Relaxed crystal structures

KMgBO3 (P213), relaxed in r2SCAN:
{"group": "P2_13", "cell": {"a": 6.813}, "sites": [["K", "4a", 0.1348, 0.1348, 0.1348], ["Mg", "4a", 0.8562, 0.8562, 0.8562], ["B", "4a", 0.4057, 0.4057, 0.4057], ["O", "12b", 0.4155, 0.2548, 0.5392]]}

KNaTiO3 (I4mm), relaxed in r2SCAN:
{"group": "I4mm", "cell": {"a": 3.865, "c": 11.294}, "sites": [["K", "2a", 0, 0, 0.692], ["Na", "2a", 0, 0, 0.3923], ["Ti", "2a", 0, 0, 0.0344], ["O", "2a", 0, 0, 0.1893], ["O", "4b", 0, 0.5, -0.0047]]}

K2SnO3 (Cmc21), relaxed in r2SCAN:
{"group": "Cmc2_1", "cell": {"a": 10.367, "b": 7.056, "c": 5.743}, "sites": [["K", "8b", 0.1611, 0.1369, 0], ["Sn", "4a", 0, 0.4099, 0.4723], ["O", "4a", 0, 0.1429, 0.3982], ["O", "8b", 0.1289, 0.4745, 0.7347]]}

K2AgNbO4 (Amm2), relaxed in r2SCAN:
{"group": "Amm2", "cell": {"a": 7.947, "b": 5.699, "c": 5.707}, "sites": [["K", "4c", 0.2408, 0, 0.505], ["Ag", "2b", 0.5, 0, -0.0023], ["Nb", "2a", 0, 0, 0.0164], ["O", "4c", 0.2473, 0, -0.0032], ["O", "4d", 0, 0.2491, 0.2438]]}

K2AgTaO4 (P4/mmm), relaxed in r2SCAN:
{"group": "P4/mmm", "cell": {"a": 4.007, "c": 7.955}, "sites": [["K", "2g", 0, 0, 0.2574], ["Ag", "1c", 0.5, 0.5, 0], ["Ta", "1d", 0.5, 0.5, 0.5], ["O", "2e", 0, 0.5, 0.5], ["O", "2h", 0.5, 0.5, 0.2526]]}

K2LiNbO4 (Amm2), relaxed in r2SCAN:
{"group": "Amm2", "cell": {"a": 7.436, "b": 5.753, "c": 5.774}, "sites": [["K", "4c", 0.2451, 0, 0.505], ["Li", "2b", 0.5, 0, -0.0068], ["Nb", "2a", 0, 0, 0.0191], ["O", "4c", 0.2647, 0, -0.0157], ["O", "4d", 0, 0.246, 0.2399]]}

K2NaNbO4 (Amm2), relaxed in r2SCAN:
{"group": "Amm2", "cell": {"a": 8.149, "b": 5.781, "c": 5.806}, "sites": [["K", "4c", 0.2184, 0, 0.505], ["Na", "2b", 0.5, 0, 0.0104], ["Nb", "2a", 0, 0, 0.0174], ["O", "4c", 0.2407, 0, -0.0217], ["O", "4d", 0, 0.2446, 0.2372]]}

K2HgTiO4 (Amm2), relaxed in r2SCAN:
{"group": "Amm2", "cell": {"a": 8.009, "b": 5.655, "c": 5.698}, "sites": [["K", "4c", 0.2195, 0, 0.505], ["Hg", "2b", 0.5, 0, 0.0018], ["Ti", "2a", 0, 0, 0.03], ["O", "4c", 0.2571, 0, -0.0101], ["O", "4d", 0, 0.2415, 0.2351]]}

K3AgTi2O6 (Amm2), relaxed in r2SCAN:
{"group": "Amm2", "cell": {"a": 12.366, "b": 5.439, "c": 5.441}, "sites": [["K", "2a", 0, 0, 0.505], ["K", "4c", 0.3219, 0, 0.5129], ["Ag", "2b", 0.5, 0, 0.0144], ["Ti", "4c", 0.1895, 0, 0.018], ["O", "4c", 0.3371, 0, 0.0116], ["O", "8f", 0.1598, 0.2496, 0.2494]]}

K2AgNbO4 (Pmm2), relaxed in r2SCAN:
{"group": "Pmm2", "cell": {"a": 7.948, "b": 4.006, "c": 4.054}, "sites": [["K", "2f", 0.2409, 0.5, 0.52], ["Ag", "1c", 0.5, 0, 0.011], ["Nb", "1a", 0, 0, 0.0344], ["O", "1a", 0, 0, 0.5036], ["O", "1b", 0, 0.5, 0.005], ["O", "2e", 0.2474, 0, 0.0098]]}

K2AgNbO4 (Amm2), relaxed in r2SCAN:
{"group": "Amm2", "cell": {"a": 3.873, "b": 7.959, "c": 17.524}, "sites": [["K", "4e", 0.5, 0.2506, 0.128], ["K", "4e", 0.5, 0.2379, 0.3761], ["Ag", "2a", 0, 0, 0.4983], ["Ag", "2a", 0, 0, 0.7451], ["Nb", "2a", 0, 0, 0.012], ["Nb", "2a", 0, 0, 0.252], ["O", "2a", 0, 0, 0.1151], ["O", "2a", 0, 0, 0.3556], ["O", "2b", 0.5, 0, -0.0208], ["O", "2b", 0.5, 0, 0.2324], ["O", "4d", 0, 0.241, -0.0026], ["O", "4d", 0, 0.2479, 0.2422]]}

K2AgNbO4 (Amm2), relaxed in r2SCAN:
{"group": "Amm2", "cell": {"a": 3.975, "b": 7.946, "c": 66.533}, "sites": [["K", "4e", 0.5, 0.2492, 0.0397], ["K", "4e", 0.5, 0.2418, 0.1022], ["K", "4e", 0.5, 0.2415, 0.164], ["K", "4e", 0.5, 0.2414, 0.2258], ["K", "4e", 0.5, 0.2414, 0.2876], ["K", "4e", 0.5, 0.2414, 0.3493], ["K", "4e", 0.5, 0.2413, 0.4112], ["K", "4e", 0.5, 0.2365, 0.4742], ["Ag", "2a", 0, 0, 0.5066], ["Ag", "2a", 0, 0, 0.5703], ["Ag", "2a", 0, 0, 0.6321], ["Ag", "2a", 0, 0, 0.6939], ["Ag", "2a", 0, 0, 0.7556], ["Ag", "2a", 0, 0, 0.8174], ["Ag", "2a", 0, 0, 0.8792], ["Ag", "2a", 0, 0, 0.9415], ["Nb", "2a", 0, 0, 0.0113], ["Nb", "2a", 0, 0, 0.0725], ["Nb", "2a", 0, 0, 0.1342], ["Nb", "2a", 0, 0, 0.1959], ["Nb", "2a", 0, 0, 0.2577], ["Nb", "2a", 0, 0, 0.3194], ["Nb", "2a", 0, 0, 0.3812], ["Nb", "2a", 0, 0, 0.4431], ["O", "2a", 0, 0, 0.0387], ["O", "2a", 0, 0, 0.1004], ["O", "2a", 0, 0, 0.1621], ["O", "2a", 0, 0, 0.2239], ["O", "2a", 0, 0, 0.2856], ["O", "2a", 0, 0, 0.3474], ["O", "2a", 0, 0, 0.4091], ["O", "2a", 0, 0, 0.4707], ["O", "2b", 0.5, 0, 0.0047], ["O", "2b", 0.5, 0, 0.0694], ["O", "2b", 0.5, 0, 0.1313], ["O", "2b", 0.5, 0, 0.1931], ["O", "2b", 0.5, 0, 0.2549], ["O", "2b", 0.5, 0, 0.3166], ["O", "2b", 0.5, 0, 0.3784], ["O", "2b", 0.5, 0, 0.4402], ["O", "4d", 0, 0.2391, 0.0071], ["O", "4d", 0, 0.247, 0.07], ["O", "4d", 0, 0.2472, 0.1319], ["O", "4d", 0, 0.2473, 0.1936], ["O", "4d", 0, 0.2473, 0.2554], ["O", "4d", 0, 0.2473, 0.3171], ["O", "4d", 0, 0.2474, 0.3789], ["O", "4d", 0, 0.2484, 0.4411]]}

K2AuNbO4 (Amm2), relaxed in r2SCAN:
{"group": "Amm2", "cell": {"a": 7.874, "b": 5.696, "c": 5.704}, "sites": [["K", "4c", 0.2479, 0, 0.505], ["Au", "2b", 0.5, 0, -0.0012], ["Nb", "2a", 0, 0, 0.0165], ["O", "4c", 0.2492, 0, -0.0016], ["O", "4d", 0, 0.2494, 0.2436]]}
